Relaxed structures from a DFT study of these cases:
- a layer of atomic O on the Si-terminated Mo3Si(110) surface; 4.4 O atoms/nm²
- subsurface interstitial O under the Si-terminated Mo3Si(110) surface
- inward diffusion of O at the Si-terminated Mo3Si(110) surface
- outward diffusion of O at the Si-terminated Mo3Si(110) surface
- the transition state for diffusion of O into the Si-terminated Mo3Si(110) surface

They can include metastable forms, forms that only their symmetry keeps from distorting, and reference structures, such as a clean host or a free molecule. Many lattices were held, and may come from another functional. Learned potentials proposed many of the starting structures, and made any amorphous part.

A slab (36 Mo, 3 O and 16 Si atoms), relaxed in rev-vdW-DF2 with the first 16 atoms held:
55
Lattice="8.4742 0 0 -2.8247 7.9895 0 0 0 23.9" pbc="T T F"
Si 0 0 5.5
Si 4.237 0 5.5
Si -1.412 3.995 5.5
Si 2.825 3.995 5.5
Mo 6.356 1.498 6.365
Mo 0.706 2.497 6.365
Mo 0.706 5.493 6.365
Mo 3.531 6.491 6.365
Mo 2.119 0 7.23
Mo 3.531 1.997 7.23
Mo 4.943 3.995 7.23
Mo -2.119 5.992 7.23
Mo 7.768 0.499 8.095
Mo -0.706 3.495 8.095
Mo 2.119 4.494 8.095
Mo 2.119 7.49 8.095
Si 1.411 1.996 8.931
Si 5.65 1.996 8.925
Si 0 5.991 8.928
Si 4.238 5.991 8.927
Mo 3.516 0.508 9.842
Mo 3.542 3.485 9.844
Mo 6.339 4.496 9.847
Mo -2.105 7.475 9.84
Mo 6.363 0.006 10.659
Mo -0.703 2.005 10.673
Mo 0.709 4.001 10.667
Mo 2.123 5.998 10.666
Mo 2.112 1.501 11.548
Mo 4.947 2.492 11.544
Mo 4.938 5.496 11.542
Mo -0.699 6.481 11.545
Si 0 0.014 12.425
Si 2.82 4.009 12.437
Si 1.42 7.986 12.425
Si -1.408 3.985 12.452
Mo 6.421 1.453 13.267
Mo 0.649 2.566 13.279
Mo 0.777 5.439 13.279
Mo 3.475 6.551 13.255
Mo 3.481 1.963 14.122
Mo 4.888 3.952 14.123
Mo 6.298 5.947 14.096
Mo -0.735 7.926 14.102
Mo 7.787 0.437 15.102
Mo 1.982 7.436 15.076
Mo -0.775 3.447 15.174
Mo 2.113 4.491 15.19
Si 1.402 1.871 15.64
Si 4.204 5.985 15.646
Si 5.529 1.849 15.656
Si -0.176 5.91 15.661
O 6.982 1.984 16.537
O 1.007 3.26 16.534
O 1.266 6.064 16.55

A slab (36 Mo, 3 O and 16 Si atoms), relaxed in rev-vdW-DF2 with the first 16 atoms held:
55
Lattice="8.4742 0 0 -2.8247 7.9895 0 0 0 23.9" pbc="T T F"
Si 0 0 5.5
Si 4.237 0 5.5
Si -1.412 3.995 5.5
Si 2.825 3.995 5.5
Mo 6.356 1.498 6.365
Mo 0.706 2.497 6.365
Mo 0.706 5.493 6.365
Mo 3.531 6.491 6.365
Mo 2.119 0 7.23
Mo 3.531 1.997 7.23
Mo 4.943 3.995 7.23
Mo -2.119 5.992 7.23
Mo 7.768 0.499 8.095
Mo -0.706 3.495 8.095
Mo 2.119 4.494 8.095
Mo 2.119 7.49 8.095
Si 1.413 1.997 8.928
Si 5.649 1.995 8.93
Si -0.001 5.992 8.927
Si 4.237 5.991 8.929
Mo 3.514 0.509 9.842
Mo 3.546 3.484 9.839
Mo 6.344 4.503 9.845
Mo -2.109 7.477 9.847
Mo 6.356 0.001 10.672
Mo -0.703 1.997 10.664
Mo 0.709 3.998 10.671
Mo 2.119 5.997 10.66
Mo 2.108 1.502 11.543
Mo 4.95 2.493 11.547
Mo 4.94 5.491 11.549
Mo -0.699 6.486 11.547
Si 4.239 0.004 12.424
Si 8.456 0.001 12.442
Si -1.398 3.989 12.438
Si 2.822 4.006 12.42
Mo 6.437 1.46 13.278
Mo 0.633 2.539 13.275
Mo 0.781 5.448 13.273
Mo 3.465 6.549 13.272
Mo 3.495 1.996 14.07
Mo 4.939 3.983 14.136
Mo 6.348 5.971 14.121
Mo -0.748 7.982 14.1
Mo -0.761 3.545 15.11
Mo 2.081 4.374 15.112
Mo 2.073 7.556 15.082
Mo 7.762 0.511 15.201
Si 5.549 2.004 15.648
Si 1.434 1.912 15.663
Si 4.118 5.893 15.659
Si 0.053 6.066 15.673
O 6.973 2.091 16.563
O 0.373 4.665 16.58
O 3.808 7.302 16.556

A slab (36 Mo, 3 O and 16 Si atoms), relaxed in rev-vdW-DF2 with the first 16 atoms held:
55
Lattice="8.4742 0 0 -2.8247 7.9895 0 0 0 23.9" pbc="T T F"
Si 0 0 5.5
Si 4.237 0 5.5
Si -1.412 3.995 5.5
Si 2.825 3.995 5.5
Mo 6.356 1.498 6.365
Mo 0.706 2.497 6.365
Mo 0.706 5.493 6.365
Mo 3.531 6.491 6.365
Mo 2.119 0 7.23
Mo 3.531 1.997 7.23
Mo 4.943 3.995 7.23
Mo -2.119 5.992 7.23
Mo 7.768 0.499 8.095
Mo -0.706 3.495 8.095
Mo 2.119 4.494 8.095
Mo 2.119 7.49 8.095
Si 1.409 1.999 8.925
Si 5.649 1.996 8.931
Si 0.002 5.99 8.925
Si 4.236 5.992 8.927
Mo 3.512 0.511 9.838
Mo 3.549 3.485 9.844
Mo 6.344 4.499 9.846
Mo -2.106 7.471 9.833
Mo 6.355 0.009 10.67
Mo -0.703 2.004 10.669
Mo 0.715 3.997 10.669
Mo 2.126 5.995 10.661
Mo 2.1 1.502 11.531
Mo 4.934 5.495 11.546
Mo -0.7 6.481 11.53
Mo 4.949 2.492 11.558
Si 4.247 0.001 12.421
Si 8.461 0.002 12.411
Si -1.404 3.988 12.449
Si 2.829 3.991 12.438
Mo 6.427 1.458 13.315
Mo 0.644 2.557 13.286
Mo 0.78 5.458 13.251
Mo 3.474 6.535 13.253
Mo -0.753 7.94 14.042
Mo 3.483 1.955 14.109
Mo 6.328 5.945 14.12
Mo 4.931 3.97 14.152
Mo 7.83 0.45 15.103
Mo 2.138 4.433 15.09
Mo 1.982 7.452 15.071
Mo -0.629 3.516 15.205
Si -0.026 5.991 15.638
Si 1.447 1.848 15.654
Si 5.658 2.087 15.713
Si 4.13 6.012 15.668
O 4.441 1.107 16.271
O 7.096 1.962 16.565
O 1.123 3.253 16.552

A slab (36 Mo, 3 O and 16 Si atoms), relaxed in rev-vdW-DF2 with the first 16 atoms held:
55
Lattice="8.4742 0 0 -2.8247 7.9895 0 0 0 23.9" pbc="T T F"
Si 0 0 5.5
Si 4.237 0 5.5
Si -1.412 3.995 5.5
Si 2.825 3.995 5.5
Mo 6.356 1.498 6.365
Mo 0.706 2.497 6.365
Mo 0.706 5.493 6.365
Mo 3.531 6.491 6.365
Mo 2.119 0 7.23
Mo 3.531 1.997 7.23
Mo 4.943 3.995 7.23
Mo -2.119 5.992 7.23
Mo 7.768 0.499 8.095
Mo -0.706 3.495 8.095
Mo 2.119 4.494 8.095
Mo 2.119 7.49 8.095
Si 1.41 1.995 8.934
Si 5.651 1.995 8.93
Si 0.002 5.991 8.924
Si 4.236 5.993 8.925
Mo 3.51 0.514 9.836
Mo 3.544 3.488 9.84
Mo 6.338 4.499 9.836
Mo -2.105 7.477 9.838
Mo 6.357 0.007 10.664
Mo -0.697 1.998 10.681
Mo 0.711 3.997 10.662
Mo 2.121 6.002 10.663
Mo 4.949 2.492 11.545
Mo 4.94 5.492 11.538
Mo -0.698 6.477 11.524
Mo 2.109 1.499 11.566
Si 4.224 0.005 12.423
Si -1.39 3.98 12.432
Si 2.813 4.006 12.425
Si -2.813 7.981 12.44
Mo 3.476 6.557 13.248
Mo 6.43 1.46 13.262
Mo 0.641 2.549 13.336
Mo 0.774 5.456 13.256
Mo 3.502 1.983 14.122
Mo 4.914 3.966 14.116
Mo 6.355 5.903 14.091
Mo -0.734 7.924 14.123
Mo 2.037 7.475 15.05
Mo 7.794 0.386 15.102
Mo 2.166 4.5 15.088
Mo -0.731 3.496 15.203
Si 5.58 1.884 15.636
Si 4.183 5.982 15.647
Si 1.577 2.019 15.719
Si 0.009 5.962 15.651
O 1.095 0.512 16.204
O 7.013 2.029 16.537
O 1.049 3.334 16.59

A slab (36 Mo, 3 O and 16 Si atoms), relaxed in rev-vdW-DF2 with the first 16 atoms held:
55
Lattice="8.4742 0 0 -2.8247 7.9895 0 0 0 23.9" pbc="T T F"
Si 0 0 5.5
Si 4.237 0 5.5
Si -1.412 3.995 5.5
Si 2.825 3.995 5.5
Mo 6.356 1.498 6.365
Mo 0.706 2.497 6.365
Mo 0.706 5.493 6.365
Mo 3.531 6.491 6.365
Mo 2.119 0 7.23
Mo 3.531 1.997 7.23
Mo 4.943 3.995 7.23
Mo -2.119 5.992 7.23
Mo 7.768 0.499 8.095
Mo -0.706 3.495 8.095
Mo 2.119 4.494 8.095
Mo 2.119 7.49 8.095
Si 1.408 2 8.927
Si 5.658 1.993 8.927
Si 0.005 5.989 8.932
Si 4.235 5.998 8.933
Mo 3.507 0.513 9.83
Mo 3.551 3.486 9.825
Mo 6.336 4.517 9.825
Mo -2.097 7.477 9.835
Mo 6.363 0.001 10.675
Mo -0.7 1.994 10.672
Mo 0.707 3.987 10.672
Mo 2.122 5.993 10.664
Mo 4.972 2.49 11.526
Mo 4.931 5.507 11.549
Mo -0.672 6.46 11.55
Mo 2.089 1.512 11.55
Si 8.456 0.013 12.417
Si -1.386 3.989 12.396
Si 2.832 4.023 12.37
Si 1.418 7.951 12.36
Mo 6.426 1.452 13.287
Mo 0.632 2.578 13.355
Mo 0.799 5.357 13.368
Mo 3.448 6.581 13.357
Mo 3.512 1.987 13.926
Mo 6.331 5.984 14.016
Mo -0.735 7.964 14.044
Mo 4.961 3.945 14.108
O 2.148 5.891 14.832
Mo -0.899 3.593 15.078
Mo 1.812 7.848 15.062
Mo 7.769 0.511 15.159
Mo 2.541 4.032 15.319
Si 1.442 1.736 15.698
Si 5.554 2.015 15.732
Si -0.292 5.998 15.737
Si 4.517 5.975 15.771
O 7.037 2.155 16.573
O 2.124 2.863 16.78

A slab (36 Mo, 3 O and 16 Si atoms), relaxed in rev-vdW-DF2 with the first 16 atoms held:
55
Lattice="8.4742 0 0 -2.8247 7.9895 0 0 0 23.9" pbc="T T F"
Si 0 0 5.5
Si 4.237 0 5.5
Si -1.412 3.995 5.5
Si 2.825 3.995 5.5
Mo 6.356 1.498 6.365
Mo 0.706 2.497 6.365
Mo 0.706 5.493 6.365
Mo 3.531 6.491 6.365
Mo 2.119 0 7.23
Mo 3.531 1.997 7.23
Mo 4.943 3.995 7.23
Mo -2.119 5.992 7.23
Mo 7.768 0.499 8.095
Mo -0.706 3.495 8.095
Mo 2.119 4.494 8.095
Mo 2.119 7.49 8.095
Si 1.414 1.996 8.936
Si 5.653 1.992 8.93
Si 0.005 5.997 8.935
Si 4.224 6.006 8.927
Mo 3.51 0.515 9.838
Mo 3.551 3.492 9.844
Mo 6.321 4.523 9.786
Mo -2.099 7.481 9.841
Mo 6.354 0.001 10.673
Mo -0.707 2.003 10.672
Mo 0.714 3.999 10.678
Mo 2.13 5.988 10.661
Mo 4.942 2.475 11.544
Mo 2.097 1.526 11.584
Mo 4.951 5.494 11.551
Mo -0.679 6.502 11.57
Si -1.407 4.091 12.243
Si 2.813 3.998 12.449
Si -2.806 7.985 12.414
Si 1.407 7.959 12.415
Mo 6.388 1.303 13.255
Mo 0.804 5.448 13.322
Mo 3.494 6.497 13.265
Mo 0.611 2.564 13.354
O 7.057 3.193 13.849
Mo 2.14 0.004 14.099
Mo 3.567 2.021 14.103
Mo 4.982 4.03 14.162
Mo -2.123 6.029 14.165
Mo 7.849 0.461 15.136
Mo 2.247 4.393 15.132
Mo 2.061 7.464 15.077
Mo -0.468 3.734 15.548
Si 1.508 1.868 15.681
Si 4.187 6.036 15.679
Si 0.061 6.097 15.734
Si 5.504 1.745 15.797
O 7.037 2.058 16.468
O 1.267 3.251 16.679

A slab (36 Mo, 3 O and 16 Si atoms), relaxed in rev-vdW-DF2 with the first 16 atoms held:
55
Lattice="8.4742 0 0 -2.8247 7.9895 0 0 0 23.9" pbc="T T F"
Si 0 0 5.5
Si 4.237 0 5.5
Si -1.412 3.995 5.5
Si 2.825 3.995 5.5
Mo 6.356 1.498 6.365
Mo 0.706 2.497 6.365
Mo 0.706 5.493 6.365
Mo 3.531 6.491 6.365
Mo 2.119 0 7.23
Mo 3.531 1.997 7.23
Mo 4.943 3.995 7.23
Mo -2.119 5.992 7.23
Mo 7.768 0.499 8.095
Mo -0.706 3.495 8.095
Mo 2.119 4.494 8.095
Mo 2.119 7.49 8.095
Si 1.415 1.999 8.927
Si 5.654 1.994 8.934
Si 0.004 5.988 8.925
Si 4.234 5.995 8.933
Mo 3.513 0.511 9.824
Mo 3.555 3.488 9.826
Mo 6.334 4.506 9.841
Mo -2.102 7.475 9.826
Mo 6.364 0.003 10.675
Mo -0.69 2.002 10.664
Mo 0.709 3.992 10.661
Mo 2.122 5.991 10.675
Mo 2.119 1.512 11.547
Mo 4.958 2.484 11.546
Mo -0.694 6.469 11.537
Mo 4.914 5.506 11.565
Si 2.827 4.017 12.41
Si 7.068 3.96 12.416
Si 1.416 7.983 12.369
Si 5.649 7.978 12.384
Mo 6.505 1.466 13.302
Mo 0.65 2.554 13.307
Mo 0.757 5.397 13.284
Mo 3.382 6.552 13.364
Mo -0.711 7.936 14.003
Mo 3.495 1.984 14.111
Mo 4.931 3.967 14.08
Mo 6.337 5.944 14.057
O 6.291 0.069 14.807
Mo 8.213 0.402 15.131
Mo 2.199 4.404 15.076
Mo 1.566 7.49 15.085
Mo -0.705 3.458 15.209
Si 1.537 1.921 15.746
Si 5.472 2.128 15.715
Si -0.164 5.887 15.705
Si 4.327 5.772 15.751
O 6.95 1.963 16.502
O 1.124 3.349 16.583

A slab (36 Mo, 3 O and 16 Si atoms), relaxed in rev-vdW-DF2 with the first 16 atoms held:
55
Lattice="8.4742 0 0 -2.8247 7.9895 0 0 0 23.9" pbc="T T F"
Si 0 0 5.5
Si 4.237 0 5.5
Si -1.412 3.995 5.5
Si 2.825 3.995 5.5
Mo 6.356 1.498 6.365
Mo 0.706 2.497 6.365
Mo 0.706 5.493 6.365
Mo 3.531 6.491 6.365
Mo 2.119 0 7.23
Mo 3.531 1.997 7.23
Mo 4.943 3.995 7.23
Mo -2.119 5.992 7.23
Mo 7.768 0.499 8.095
Mo -0.706 3.495 8.095
Mo 2.119 4.494 8.095
Mo 2.119 7.49 8.095
Si 1.392 2.01 8.925
Si 5.655 1.999 8.927
Si -0.003 5.984 8.937
Si 4.241 5.989 8.934
Mo 3.48 0.534 9.77
Mo 3.548 3.486 9.846
Mo -2.108 7.469 9.847
Mo 6.341 4.502 9.851
Mo 6.368 0.015 10.653
Mo -0.702 2.011 10.685
Mo 0.715 3.994 10.673
Mo 2.132 5.989 10.671
Mo 2.106 1.505 11.549
Mo 4.972 2.518 11.544
Mo 4.924 5.503 11.589
Mo -0.718 6.454 11.583
Si 1.277 7.927 12.144
Si 2.839 4.019 12.444
Si 5.647 7.983 12.428
Si -1.379 4.017 12.473
Mo 6.529 1.568 13.286
Mo 0.683 2.54 13.309
Mo 0.794 5.403 13.345
Mo 3.471 6.549 13.333
O 4.951 0.224 13.631
Mo 3.482 1.922 14.134
Mo -0.759 7.887 14.134
Mo 4.911 3.907 14.169
Mo 6.301 5.916 14.171
Mo 2.2 4.316 15.132
Mo 7.803 0.451 15.16
Mo -0.717 3.454 15.228
Mo 1.982 7.264 15.431
Si 1.431 1.807 15.67
Si -0.074 5.901 15.725
Si 4.133 5.939 15.725
Si 5.594 1.814 15.777
O 7.06 2.003 16.619
O 1.125 3.213 16.574

A slab (36 Mo, 3 O and 16 Si atoms), relaxed in rev-vdW-DF2 with the first 16 atoms held:
55
Lattice="8.4742 0 0 -2.8247 7.9895 0 0 0 23.9" pbc="T T F"
Si 0 0 5.5
Si 4.237 0 5.5
Si -1.412 3.995 5.5
Si 2.825 3.995 5.5
Mo 6.356 1.498 6.365
Mo 0.706 2.497 6.365
Mo 0.706 5.493 6.365
Mo 3.531 6.491 6.365
Mo 2.119 0 7.23
Mo 3.531 1.997 7.23
Mo 4.943 3.995 7.23
Mo -2.119 5.992 7.23
Mo 7.768 0.499 8.095
Mo -0.706 3.495 8.095
Mo 2.119 4.494 8.095
Mo 2.119 7.49 8.095
Si 1.405 2.002 8.934
Si 5.655 1.996 8.941
Si 0.004 5.991 8.925
Si 4.23 5.995 8.931
Mo 3.513 0.521 9.829
Mo 3.554 3.48 9.832
Mo 6.34 4.504 9.824
Mo -2.105 7.473 9.822
Mo 6.349 0.001 10.674
Mo 7.762 2.001 10.684
Mo 0.705 4.002 10.68
Mo 2.117 5.989 10.652
Mo 2.089 1.519 11.541
Mo 4.937 5.488 11.549
Mo -0.691 6.495 11.538
Mo 4.959 2.494 11.578
Si 4.281 0.022 12.404
Si 8.453 -0.001 12.378
Si 2.808 3.995 12.415
Si 7.04 4.008 12.412
Mo 0.584 2.615 13.314
Mo 0.794 5.482 13.279
Mo 3.454 6.491 13.261
Mo 6.443 1.391 13.371
Mo -2.118 5.993 14.047
Mo -0.686 7.98 13.996
Mo 3.472 2.01 14.058
Mo 4.929 3.987 14.194
O 7.734 2.018 14.841
Mo 7.984 0.036 15.102
Mo -0.822 3.976 15.14
Mo 2.112 4.368 15.101
Mo 2.049 7.514 15.066
Si 1.559 1.791 15.739
Si 4.058 5.91 15.733
Si 0.059 6.184 15.731
Si 5.225 1.817 15.863
O 5.896 3.332 16.143
O 1.033 3.213 16.502

A slab (36 Mo, 3 O and 16 Si atoms), relaxed in rev-vdW-DF2 with the first 16 atoms held:
55
Lattice="8.4742 0 0 -2.8247 7.9895 0 0 0 23.9" pbc="T T F"
Si 0 0 5.5
Si 4.237 0 5.5
Si -1.412 3.995 5.5
Si 2.825 3.995 5.5
Mo 6.356 1.498 6.365
Mo 0.706 2.497 6.365
Mo 0.706 5.493 6.365
Mo 3.531 6.491 6.365
Mo 2.119 0 7.23
Mo 3.531 1.997 7.23
Mo 4.943 3.995 7.23
Mo -2.119 5.992 7.23
Mo 7.768 0.499 8.095
Mo -0.706 3.495 8.095
Mo 2.119 4.494 8.095
Mo 2.119 7.49 8.095
Si 1.414 1.998 8.922
Si 5.634 2.009 8.918
Si -0.001 5.983 8.944
Si 4.231 5.99 8.939
Mo 3.536 0.508 9.832
Mo -2.098 7.444 9.808
Mo 3.546 3.491 9.854
Mo 6.339 4.498 9.856
Mo 7.689 2.024 10.611
Mo 6.329 0.009 10.664
Mo 0.697 4.02 10.673
Mo 2.109 5.996 10.686
Mo 2.215 1.554 11.519
Mo 4.952 2.503 11.58
Mo 4.901 5.446 11.566
Mo -0.719 6.495 11.583
O 0.311 1.214 12.12
Si 4.228 0.007 12.453
Si 2.78 3.984 12.471
Si 7.036 4.022 12.499
Si 5.549 7.642 12.658
Mo 6.364 1.469 13.348
Mo 0.759 5.461 13.334
Mo 3.392 6.504 13.322
Mo 0.607 2.705 13.453
Mo 3.491 1.972 14.173
Mo 4.887 3.967 14.188
Mo -0.686 7.924 14.184
Mo 6.348 5.903 14.275
Mo 2.007 7.48 15.143
Mo 7.783 0.437 15.179
Mo 2.111 4.408 15.215
Mo -0.737 3.515 15.348
Si 1.414 1.834 15.74
Si 5.553 1.886 15.722
Si 4.104 5.993 15.735
Si 0.015 5.972 15.753
O 6.992 2.008 16.627
O 1.09 3.221 16.672

A slab (36 Mo, 3 O and 16 Si atoms), relaxed in rev-vdW-DF2 with the first 16 atoms held:
55
Lattice="8.4742 0 0 -2.8247 7.9895 0 0 0 23.9" pbc="T T F"
Si 0 0 5.5
Si 4.237 0 5.5
Si -1.412 3.995 5.5
Si 2.825 3.995 5.5
Mo 6.356 1.498 6.365
Mo 0.706 2.497 6.365
Mo 0.706 5.493 6.365
Mo 3.531 6.491 6.365
Mo 2.119 0 7.23
Mo 3.531 1.997 7.23
Mo 4.943 3.995 7.23
Mo -2.119 5.992 7.23
Mo 7.768 0.499 8.095
Mo -0.706 3.495 8.095
Mo 2.119 4.494 8.095
Mo 2.119 7.49 8.095
Si 1.404 1.993 8.944
Si 5.649 2 8.921
Si 0.001 5.986 8.939
Si 4.256 5.982 8.918
Mo 3.48 0.507 9.811
Mo 3.537 3.507 9.834
Mo 6.345 4.502 9.856
Mo -2.109 7.472 9.854
Mo 3.578 7.933 10.607
Mo -0.668 1.994 10.674
Mo 0.711 3.987 10.689
Mo 2.136 5.971 10.661
Mo 4.967 2.617 11.515
Mo 2.125 1.491 11.594
Mo 4.945 5.502 11.578
Mo -0.74 6.425 11.561
O 5.296 0.719 12.135
Si 2.829 3.986 12.467
Si 7.07 3.954 12.489
Si -2.792 7.971 12.478
Si 1.138 7.764 12.593
Mo 0.772 5.366 13.33
Mo 3.502 6.482 13.325
Mo 6.6 1.508 13.449
Mo 0.662 2.555 13.37
Mo 3.494 2.005 14.233
Mo 4.918 3.971 14.192
Mo 6.35 5.93 14.181
Mo -0.752 7.943 14.197
Mo 2.031 7.451 15.123
Mo 2.149 4.405 15.2
Mo 7.854 0.45 15.256
Mo -0.694 3.474 15.324
Si 0.006 5.952 15.717
Si 4.153 5.989 15.73
Si 1.45 1.868 15.76
Si 5.579 1.868 15.753
O 7 2.023 16.683
O 1.108 3.263 16.667

A slab (36 Mo, 3 O and 16 Si atoms), relaxed in rev-vdW-DF2 with the first 16 atoms held:
55
Lattice="8.4742 0 0 -2.8247 7.9895 0 0 0 23.9" pbc="T T F"
Si 0 0 5.5
Si 4.237 0 5.5
Si -1.412 3.995 5.5
Si 2.825 3.995 5.5
Mo 6.356 1.498 6.365
Mo 0.706 2.497 6.365
Mo 0.706 5.493 6.365
Mo 3.531 6.491 6.365
Mo 2.119 0 7.23
Mo 3.531 1.997 7.23
Mo 4.943 3.995 7.23
Mo -2.119 5.992 7.23
Mo 7.768 0.499 8.095
Mo -0.706 3.495 8.095
Mo 2.119 4.494 8.095
Mo 2.119 7.49 8.095
Si 5.658 1.999 8.942
Si -0.009 5.993 8.924
Si 4.265 5.98 8.911
Si 1.409 2.009 8.951
Mo 3.504 0.545 9.805
Mo -2.129 7.483 9.841
Mo 3.546 3.488 9.853
Mo 6.338 4.498 9.862
Mo 2.221 5.961 10.574
Mo 6.386 0 10.665
Mo -0.696 2.003 10.699
Mo 0.715 3.978 10.678
Mo -0.823 6.437 11.537
Mo 2.122 1.49 11.597
Mo 4.974 2.542 11.569
Mo 4.921 5.485 11.582
O 1.111 6.755 12.064
Si -1.377 4.014 12.491
Si 2.817 3.982 12.484
Si 5.649 7.987 12.472
Si 4.33 0.328 12.633
Mo 6.483 1.493 13.342
Mo 3.514 6.531 13.332
Mo 0.633 2.548 13.365
Mo 0.768 5.33 13.456
Mo 4.922 3.968 14.173
Mo 6.319 5.942 14.203
Mo -0.77 7.944 14.171
Mo 3.457 2.017 14.255
Mo 1.995 7.461 15.122
Mo 7.795 0.442 15.2
Mo 2.153 4.371 15.248
Mo -0.771 3.464 15.293
Si 5.558 1.873 15.713
Si 4.125 5.99 15.733
Si 1.381 1.843 15.755
Si -0.047 5.97 15.769
O 6.981 1.97 16.646
O 1.036 3.249 16.655

A slab (36 Mo, 3 O and 16 Si atoms), relaxed in rev-vdW-DF2 with the first 16 atoms held:
55
Lattice="8.4742 0 0 -2.8247 7.9895 0 0 0 23.9" pbc="T T F"
Si 0 0 5.5
Si 4.237 0 5.5
Si -1.412 3.995 5.5
Si 2.825 3.995 5.5
Mo 6.356 1.498 6.365
Mo 0.706 2.497 6.365
Mo 0.706 5.493 6.365
Mo 3.531 6.491 6.365
Mo 2.119 0 7.23
Mo 3.531 1.997 7.23
Mo 4.943 3.995 7.23
Mo -2.119 5.992 7.23
Mo 7.768 0.499 8.095
Mo -0.706 3.495 8.095
Mo 2.119 4.494 8.095
Mo 2.119 7.49 8.095
Si 5.647 1.981 8.929
Si 0.015 5.999 8.928
Si 4.198 6.018 8.913
Si 1.409 1.999 8.952
Mo 3.512 0.51 9.836
Mo 3.562 3.471 9.84
Mo 6.224 4.581 9.767
Mo -2.088 7.462 9.836
Mo -0.661 1.88 10.651
Mo 0.833 4.001 10.653
Mo 2.129 6.002 10.676
Mo 3.532 7.985 10.676
O -1.128 3.796 11.231
Mo 2.139 1.479 11.588
Mo 4.889 2.468 11.598
Mo 4.902 5.522 11.559
Mo -0.693 6.544 11.583
Si 0.002 0.005 12.469
Si 2.814 3.994 12.477
Si 1.443 7.982 12.454
Si -1.387 3.97 12.916
Mo 6.437 1.445 13.334
Mo 0.787 5.45 13.312
Mo 3.476 6.528 13.3
Mo 0.687 2.52 13.375
Mo -0.693 7.928 14.123
Mo 3.52 1.955 14.176
Mo 4.888 3.971 14.216
Mo 6.309 5.99 14.22
Mo 2.011 7.466 15.114
Mo 7.821 0.451 15.169
Mo 2.124 4.404 15.178
Mo -0.677 3.445 15.361
Si 1.464 1.823 15.724
Si 5.588 1.873 15.717
Si -0.002 5.953 15.709
Si 4.106 6.007 15.732
O 1.109 3.212 16.646
O 7.015 1.949 16.653

A slab (36 Mo, 3 O and 16 Si atoms), relaxed in rev-vdW-DF2 with the first 16 atoms held:
55
Lattice="8.4742 0 0 -2.8247 7.9895 0 0 0 23.9" pbc="T T F"
Si 0 0 5.5
Si 4.237 0 5.5
Si -1.412 3.995 5.5
Si 2.825 3.995 5.5
Mo 6.356 1.498 6.365
Mo 0.706 2.497 6.365
Mo 0.706 5.493 6.365
Mo 3.531 6.491 6.365
Mo 2.119 0 7.23
Mo 3.531 1.997 7.23
Mo 4.943 3.995 7.23
Mo -2.119 5.992 7.23
Mo 7.768 0.499 8.095
Mo -0.706 3.495 8.095
Mo 2.119 4.494 8.095
Mo 2.119 7.49 8.095
Si 1.412 1.999 8.934
Si 5.649 1.997 8.931
Si 0.001 5.993 8.923
Si 4.235 5.996 8.93
Mo 3.512 0.515 9.838
Mo 3.553 3.485 9.838
Mo 6.341 4.502 9.838
Mo -2.101 7.478 9.83
Mo 6.351 0.009 10.666
Mo 7.765 1.998 10.673
Mo 0.703 3.993 10.66
Mo 2.114 5.991 10.655
Mo 4.932 5.497 11.534
Mo -0.7 6.479 11.536
Mo 2.102 1.51 11.557
Mo 4.965 2.503 11.561
Si 2.821 4.02 12.406
Si 1.434 7.969 12.403
Si 5.638 7.989 12.399
Si 7.059 3.984 12.451
Mo 6.432 1.462 13.336
Mo 0.612 2.558 13.296
Mo 0.753 5.41 13.279
Mo 3.459 6.54 13.255
Mo 3.509 1.991 14.016
Mo 6.325 5.96 14.098
Mo -0.704 7.946 14.054
Mo 4.889 3.977 14.182
Mo 7.915 0.408 15.061
Mo 2.155 4.433 15.093
Mo 1.968 7.526 15.059
Mo -0.735 3.426 15.379
Si 1.533 1.889 15.603
Si -0.026 5.969 15.663
Si 4.101 6.059 15.662
Si 5.704 1.665 15.968
O 5.717 3.384 16.028
O 1.086 3.253 16.536
O 7.317 1.664 16.619

A slab (36 Mo, 3 O and 16 Si atoms), relaxed in rev-vdW-DF2 with the first 16 atoms held:
55
Lattice="8.4742 0 0 -2.8247 7.9895 0 0 0 23.9" pbc="T T F"
Si 0 0 5.5
Si 4.237 0 5.5
Si -1.412 3.995 5.5
Si 2.825 3.995 5.5
Mo 6.356 1.498 6.365
Mo 0.706 2.497 6.365
Mo 0.706 5.493 6.365
Mo 3.531 6.491 6.365
Mo 2.119 0 7.23
Mo 3.531 1.997 7.23
Mo 4.943 3.995 7.23
Mo -2.119 5.992 7.23
Mo 7.768 0.499 8.095
Mo -0.706 3.495 8.095
Mo 2.119 4.494 8.095
Mo 2.119 7.49 8.095
Si 1.405 2.004 8.921
Si 5.651 1.996 8.933
Si 0.001 5.99 8.922
Si 4.232 5.993 8.933
Mo 3.507 0.513 9.825
Mo 3.554 3.479 9.844
Mo 6.342 4.502 9.842
Mo -2.112 7.47 9.829
Mo 6.356 0.013 10.699
Mo 7.762 2.004 10.685
Mo 0.709 4 10.664
Mo 2.123 5.991 10.655
Mo 2.081 1.508 11.512
Mo 4.978 2.485 11.549
Mo -0.712 6.492 11.536
Mo 4.941 5.487 11.553
Si 8.426 0.023 12.438
Si -1.396 3.992 12.438
Si 2.831 4 12.408
Si 1.411 7.988 12.38
Mo 0.782 5.455 13.238
Mo 0.635 2.569 13.29
Mo 3.462 6.526 13.266
Mo 6.385 1.502 13.443
Mo 3.412 1.993 13.99
Mo -0.743 7.953 14.036
Mo 4.929 3.991 14.11
Mo 6.345 5.915 14.118
Mo 2.052 7.518 15.01
Mo 7.926 0.394 15.093
Mo 2.156 4.421 15.067
O 5.097 1.844 15.241
Mo -0.585 3.515 15.205
Si 0.038 6.013 15.623
Si 1.52 1.86 15.662
Si 4.167 5.969 15.663
O 7.282 1.927 16.555
O 1.163 3.242 16.573
Si 5.751 1.315 16.796
